Relaxed structures: HfMo6P4

Hydrostatic pressure was applied to HfMo6P4. The atoms and the lattice relaxed at each pressure.

HfMo6P4 (P-6m2), relaxed in HSE06:
{"group": "P-6m2", "cell": {"a": 7.549, "c": 3.233}, "sites": [["Hf", "1a", 0, 0, 0], ["Mo", "3j", 0.5406, 0.0812, 0], ["Mo", "3k", 0.1962, 0.3923, 0.5], ["P", "1c", "1/3", "2/3", 0], ["P", "3k", 0.3561, 0.1781, 0.5]]}

HfMo6P4 (P-6m2), relaxed in HSEsol:
{"group": "P-6m2", "cell": {"a": 7.512, "c": 3.21}, "sites": [["Hf", "1a", 0, 0, 0], ["Mo", "3j", 0.5404, 0.0808, 0], ["Mo", "3k", 0.1961, 0.3922, 0.5], ["P", "1c", "1/3", "2/3", 0], ["P", "3k", 0.3559, 0.1779, 0.5]]}

HfMo6P4 (P-6m2), at 1.5 GPa, relaxed in r2SCAN:
{"group": "P-6m2", "cell": {"a": 7.571, "c": 3.246}, "sites": [["Hf", "1a", 0, 0, 0], ["Mo", "3j", 0.5406, 0.0813, 0], ["Mo", "3k", 0.1961, 0.3923, 0.5], ["P", "1c", "1/3", "2/3", 0], ["P", "3k", 0.3538, 0.1769, 0.5]]}

HfMo6P4 (P-6m2), at 1.5 GPa, relaxed in PBEsol:
{"group": "P-6m2", "cell": {"a": 7.542, "c": 3.214}, "sites": [["Hf", "1a", 0, 0, 0], ["Mo", "3j", 0.5404, 0.0808, 0], ["Mo", "3k", 0.196, 0.3919, 0.5], ["P", "1c", "1/3", "2/3", 0], ["P", "3k", 0.3537, 0.1768, 0.5]]}

HfMo6P4 (P-6m2), at 1.5 GPa, relaxed in HSE06:
{"group": "P-6m2", "cell": {"a": 7.536, "c": 3.225}, "sites": [["Hf", "1a", 0, 0, 0], ["Mo", "3j", 0.5405, 0.081, 0], ["Mo", "3k", 0.1961, 0.3922, 0.5], ["P", "1c", "1/3", "2/3", 0], ["P", "3k", 0.356, 0.178, 0.5]]}

HfMo6P4 (P-6m2), at 1.5 GPa, relaxed in HSEsol:
{"group": "P-6m2", "cell": {"a": 7.499, "c": 3.203}, "sites": [["Hf", "1a", 0, 0, 0], ["Mo", "3j", 0.5403, 0.0807, 0], ["Mo", "3k", 0.196, 0.3921, 0.5], ["P", "1c", "1/3", "2/3", 0], ["P", "3k", 0.3557, 0.1779, 0.5]]}

HfMo6P4 (P-6m2), at 3 GPa, relaxed in r2SCAN:
{"group": "P-6m2", "cell": {"a": 7.558, "c": 3.238}, "sites": [["Hf", "1a", 0, 0, 0], ["Mo", "3j", 0.5406, 0.0812, 0], ["Mo", "3k", 0.1961, 0.3922, 0.5], ["P", "1c", "1/3", "2/3", 0], ["P", "3k", 0.3536, 0.1768, 0.5]]}

HfMo6P4 (P-6m2), at 3 GPa, relaxed in PBEsol:
{"group": "P-6m2", "cell": {"a": 7.53, "c": 3.205}, "sites": [["Hf", "1a", 0, 0, 0], ["Mo", "3j", 0.5403, 0.0807, 0], ["Mo", "3k", 0.1959, 0.3918, 0.5], ["P", "1c", "1/3", "2/3", 0], ["P", "3k", 0.3535, 0.1768, 0.5]]}

HfMo6P4 (P-6m2), at 3 GPa, relaxed in HSE06:
{"group": "P-6m2", "cell": {"a": 7.524, "c": 3.217}, "sites": [["Hf", "1a", 0, 0, 0], ["Mo", "3j", 0.5405, 0.0809, 0], ["Mo", "3k", 0.196, 0.3921, 0.5], ["P", "1c", "1/3", "2/3", 0], ["P", "3k", 0.3558, 0.1779, 0.5]]}

HfMo6P4 (P-6m2), at 3 GPa, relaxed in HSEsol:
{"group": "P-6m2", "cell": {"a": 7.487, "c": 3.196}, "sites": [["Hf", "1a", 0, 0, 0], ["Mo", "3j", 0.5403, 0.0806, 0], ["Mo", "3k", 0.196, 0.392, 0.5], ["P", "1c", "1/3", "2/3", 0], ["P", "3k", 0.3555, 0.1778, 0.5]]}

HfMo6P4 (P-6m2), at 6 GPa, relaxed in r2SCAN:
{"group": "P-6m2", "cell": {"a": 7.533, "c": 3.221}, "sites": [["Hf", "1a", 0, 0, 0], ["Mo", "3j", 0.5405, 0.081, 0], ["Mo", "3k", 0.196, 0.392, 0.5], ["P", "1c", "1/3", "2/3", 0], ["P", "3k", 0.3533, 0.1766, 0.5]]}

HfMo6P4 (P-6m2), at 6 GPa, relaxed in PBEsol:
{"group": "P-6m2", "cell": {"a": 7.506, "c": 3.19}, "sites": [["Hf", "1a", 0, 0, 0], ["Mo", "3j", 0.5403, 0.0806, 0], ["Mo", "3k", 0.1958, 0.3916, 0.5], ["P", "1c", "1/3", "2/3", 0], ["P", "3k", 0.3531, 0.1766, 0.5]]}

HfMo6P4 (P-6m2), at 6 GPa, relaxed in HSE06:
{"group": "P-6m2", "cell": {"a": 7.501, "c": 3.202}, "sites": [["Hf", "1a", 0, 0, 0], ["Mo", "3j", 0.5404, 0.0808, 0], ["Mo", "3k", 0.196, 0.3919, 0.5], ["P", "1c", "1/3", "2/3", 0], ["P", "3k", 0.3554, 0.1777, 0.5]]}

HfMo6P4 (P-6m2), at 6 GPa, relaxed in HSEsol:
{"group": "P-6m2", "cell": {"a": 7.467, "c": 3.18}, "sites": [["Hf", "1a", 0, 0, 0], ["Mo", "3j", 0.5403, 0.0805, 0], ["Mo", "3k", 0.1959, 0.3918, 0.5], ["P", "1c", "1/3", "2/3", 0], ["P", "3k", 0.3551, 0.1776, 0.5]]}
